Relaxed point defects in V2C (P-3m1)

Each is one defect in a periodic cell, named by the atoms that it adds and removes. Nearby atoms may have rearranged, and its site needn't be the most stable one. Unless it was free, the lattice is the bulk crystal's, which may come from another functional.

Ru in place of one V atom (C24RuV47), relaxed in r2SCAN:
72
Lattice="8.6306 4.9829 0 -8.6306 4.9829 0 28.7688 0 9.0043" pbc="T T T"
C 4.317 2.493 0.003
C -5.762 4.988 0.002
C -2.879 4.984 0.003
C 0 4.973 0.002
C 2.879 4.984 0.003
C 5.762 4.988 0.002
C -1.438 7.472 0.003
C 1.439 7.472 0.003
C 4.313 7.475 0.003
V 2.87 1.667 1.143
V -1.441 4.143 1.143
V 1.441 4.143 1.143
V 4.32 4.155 1.142
V 7.201 4.155 1.143
V 10.06 4.155 1.143
V 0 6.638 1.142
Ru 8.631 6.644 1.149
V 5.76 6.651 1.143
V 4.31 9.138 1.142
V 5.754 1.661 1.157
V 2.877 6.644 1.156
V 10.071 0.823 3.356
V 5.761 3.325 3.356
V 8.63 3.312 3.363
V 11.5 3.324 3.356
V 14.377 3.328 3.363
V 4.321 5.819 3.356
V 7.196 5.816 3.361
V 10.065 5.815 3.361
V 12.94 5.818 3.356
V 15.822 5.806 3.356
V 8.631 8.301 3.361
V 11.516 8.309 3.363
C 14.387 0.001 4.503
C 12.943 2.494 4.503
C 15.819 2.494 4.5
C 8.63 4.979 4.5
C 11.506 4.985 4.503
C 14.381 4.985 4.503
C 17.26 4.98 4.503
C 20.142 4.984 4.503
C 10.073 7.476 4.5
C 12.949 7.476 4.503
C 15.823 7.47 4.503
C 18.699 7.47 4.503
V 17.261 1.661 5.643
V 20.138 1.664 5.648
V 12.942 4.155 5.645
V 15.82 4.151 5.648
V 18.701 4.151 5.647
V 21.581 4.154 5.645
V 24.456 4.151 5.648
V 14.384 6.644 5.645
V 17.261 6.639 5.645
V 20.138 6.644 5.644
V 23.016 6.646 5.647
V 18.698 9.135 5.647
V 24.456 0.832 7.865
V 20.138 3.309 7.855
V 23.012 3.323 7.865
V 25.881 3.329 7.855
V 28.769 3.315 7.869
V 18.706 5.817 7.869
V 21.57 5.817 7.869
V 24.451 5.816 7.863
V 27.329 5.81 7.863
V 30.208 5.81 7.865
V 23.027 8.311 7.855
V 25.895 8.306 7.863
C 27.294 2.512 8.976
C 30.243 2.513 8.976
C 20.138 4.941 8.976
